Relaxed surfaces of Tb5Se4 (R-3m)

Miller indices refer to the conventional cell with roughly a = 4.0 Å, c = 50.5 Å. A slab's termination, or an adsorbate's site, needn't be the most stable one. Unless it was free, the lattice is the bulk crystal's, which may come from another functional.

A (1 0 -1 10) slab (32 Se and 40 Tb atoms), relaxed in r2SCAN:
72
Lattice="3.9783 0 0 0 40.5681 0 0 0 24.1815" pbc="T T F"
Se 0 0.049 7.335
Se 0 20.333 7.335
Se 0 16.212 7.503
Se 0 36.496 7.503
Se 0 4.167 7.575
Se 0 12.113 7.616
Se 0 24.451 7.575
Se 0 32.397 7.616
Tb 1.989 18.326 7.907
Tb 1.989 38.61 7.907
Tb 1.989 2.065 7.974
Tb 1.989 14.102 7.983
Tb 1.989 22.349 7.974
Tb 1.989 34.386 7.983
Tb 1.989 6.258 8.1
Tb 1.989 26.542 8.1
Tb 1.989 10.108 8.345
Tb 1.989 30.392 8.345
Tb 0 0.005 10.288
Tb 0 20.289 10.288
Tb 0 4.058 10.503
Tb 0 16.151 10.474
Tb 0 24.342 10.503
Tb 0 36.435 10.474
Tb 0 8.171 10.554
Tb 0 11.944 10.63
Tb 0 28.455 10.554
Tb 0 32.228 10.63
Se 1.989 14.085 10.737
Se 1.989 18.236 10.706
Se 1.989 34.369 10.737
Se 1.989 38.52 10.706
Se 1.989 2.007 10.831
Se 1.989 22.291 10.831
Se 1.989 6.063 10.865
Se 1.989 26.347 10.865
Se 0 16.172 13.316
Se 0 36.456 13.316
Se 0 8.15 13.445
Se 0 20.228 13.35
Se 0 28.434 13.445
Se 0 40.512 13.35
Se 0 3.999 13.476
Se 0 24.283 13.476
Tb 1.989 10.291 13.551
Tb 1.989 14.064 13.628
Tb 1.989 30.575 13.551
Tb 1.989 34.348 13.628
Tb 1.989 6.083 13.707
Tb 1.989 18.176 13.679
Tb 1.989 26.367 13.707
Tb 1.989 38.46 13.679
Tb 1.989 1.946 13.893
Tb 1.989 22.23 13.893
Tb 0 12.126 15.836
Tb 0 32.41 15.836
Tb 0 15.976 16.082
Tb 0 36.26 16.082
Tb 0 8.132 16.198
Tb 0 20.17 16.208
Tb 0 28.416 16.198
Tb 0 40.454 16.208
Tb 0 3.909 16.275
Tb 0 24.193 16.275
Se 1.989 10.121 16.566
Se 1.989 18.068 16.606
Se 1.989 30.405 16.566
Se 1.989 38.352 16.606
Se 1.989 6.023 16.679
Se 1.989 26.307 16.679
Se 1.989 1.902 16.846
Se 1.989 22.186 16.846

A (0001) slab (8 Se and 10 Tb atoms, net moment 1.3 μB), relaxed in r2SCAN:
18
Lattice="3.9783 0 0 -1.9892 3.4453 0 0 0 45.973" pbc="T T F"
Tb 0 0 7.766
Se 0 2.297 9.439
Tb 1.989 1.148 11.119
Se 0 0 12.882
Tb 0 2.297 14.628
Se 1.989 1.148 16.347
Tb 0 0 18.087
Se 0 2.297 19.784
Tb 1.989 1.148 21.563
Tb 0 2.297 24.41
Se 1.989 1.148 26.189
Tb 0 0 27.886
Se 0 2.297 29.626
Tb 1.989 1.148 31.345
Se 0 0 33.091
Tb 0 2.297 34.854
Se 1.989 1.148 36.534
Tb 0 0 38.207
